Relaxed structures from a DFT study of the aqueous cleavage of the Ta-N bond of TaO(OH)2-NHTaO(OH)2 (a cluster model of the oxidised surface of a nitride of Ta) by HCl; 3 further explicit waters, its parts already together

They can include metastable forms and fragments. Learned potentials proposed many of the starting structures.

The reactants' complex (1 Cl, 12 H, 1 N, 9 O and 2 Ta atoms, singlet), relaxed in B3LYP-D4 in a continuum of water:
25
pbc="F F F"
O -1.828 -1.401 0.979
Ta -0.2 -1.224 1.634
O 0.395 -2.548 2.904
O 0.586 -2.592 0.108
N 0.968 0.176 0.474
Ta -0.002 1.774 -0.878
O 1.397 3.049 -0.586
O -1.136 2.87 -1.999
O -0.975 2.118 0.756
Cl -0.099 -2.135 -2.792
O 0.91 0.785 -2.267
O -1.557 0.173 -1.26
O -0.538 0.267 2.845
H -0.105 -3.345 3.144
H 0.375 -2.451 -0.866
H 1.5 0.743 1.144
H -1.942 2.604 -2.465
H 2.181 3.125 -1.152
H -0.974 1.611 1.594
H 1.512 -2.884 0.161
H 1.668 -0.304 -0.098
H -1.233 -0.554 -1.85
H -1.891 -0.301 -0.459
H 0.837 -0.165 -2.506
H 0.153 0.608 3.435

The products' complex (1 Cl, 12 H, 1 N, 9 O and 2 Ta atoms, singlet), relaxed in B3LYP-D4 in a continuum of water:
25
pbc="F F F"
O 0.603 -0.347 1.694
Ta -1.04 -1.265 1.479
O -2.649 -1.938 0.642
O -1.582 0.525 0.321
N -0.077 -1.85 -0.551
Ta 1.811 1.79 -1.153
O 3.261 2.045 -2.433
O -0.02 2.379 -0.532
O 0.844 0.467 -2.231
Cl 2.409 4.053 -0.278
O 2.472 0.731 0.106
O -0.492 -2.999 2.126
O -1.878 -0.554 3.08
H -3.037 -1.876 -0.241
H -0.956 1.264 0
H -0.663 -2.481 -1.104
H -0.11 3.208 -0.04
H 1.314 0.064 1.133
H 0.264 0.749 -2.955
H -2.356 0.508 -0.261
H 0.143 -1.039 -1.15
H 0.809 -2.339 -0.398
H 0.393 -3.173 2.484
H 3.343 2.784 -3.053
H -2.806 -0.706 3.315

A reactant or product on its own (1 Cl, 2 H, 3 O and 1 Ta atoms, singlet), relaxed in B3LYP-D4 in a continuum of water:
7
pbc="F F F"
O -0.899 -1.313 -0.847
Ta -0.276 0.035 0.068
O 0.969 -0.616 1.356
O 0.602 1.234 -1.125
Cl -2.132 1.067 1.1
H 1.13 -1.556 1.54
H 0.605 1.148 -2.093
